Relaxed point defects in GaIn4As4Sb (I-4)

Each is one defect in a periodic cell, named by the atoms that it adds and removes. Nearby atoms may have rearranged, and its site needn't be the most stable one. Unless it was free, the lattice is the bulk crystal's, which may come from another functional.

One As vacancy (As19Ga5In20Sb5, charge +3), relaxed in r2SCAN:
49
Lattice="0 9.6464 0 -9.6464 0 0 -4.8232 4.8232 15.2702" pbc="T T T"
In -2.064 5.836 0.078
As -0.977 7.834 1.454
Sb -4.905 9.682 1.472
As -3.046 3.922 1.598
As -6.616 5.761 1.671
In -8.653 6.899 2.916
Ga -4.799 4.838 3.079
In -2.886 8.643 3.126
In -1.373 2.948 3.331
In -6.505 10.551 3.537
As -3.912 6.637 4.502
As -5.692 3.1 4.595
Sb -9.574 4.883 4.61
As -7.871 8.695 4.7
As -1.838 10.475 4.713
In -5.846 7.554 6.049
In -3.785 2.04 6.122
In -2.035 5.866 6.211
Ga -9.634 9.654 6.163
In -7.617 3.802 6.292
As -10.534 7.833 7.551
Sb -4.827 9.613 7.634
As -8.741 11.453 7.569
As -2.977 3.934 7.74
As -6.639 5.73 7.766
In -8.625 6.878 9.089
In -10.661 12.432 9.089
Ga -4.811 4.809 9.155
In -12.407 8.635 9.23
In -6.837 10.676 9.236
As -3.899 6.635 10.55
As -5.722 12.657 10.591
Sb -9.651 4.831 10.68
As -7.799 8.753 10.749
As -11.437 10.542 10.763
In -5.815 7.592 12.037
In -13.45 11.637 12.07
In -11.72 5.833 12.245
Ga -9.592 9.673 12.151
In -7.624 13.438 12.251
As -10.457 7.799 13.547
As -8.734 11.463 13.64
Sb -4.871 9.61 13.731
As -6.67 5.768 13.775
As -12.639 13.526 13.788
Ga -5.06 14.055 14.908
In -12.169 9.026 15.025
In -8.623 6.869 15.184
In -10.662 12.406 15.17
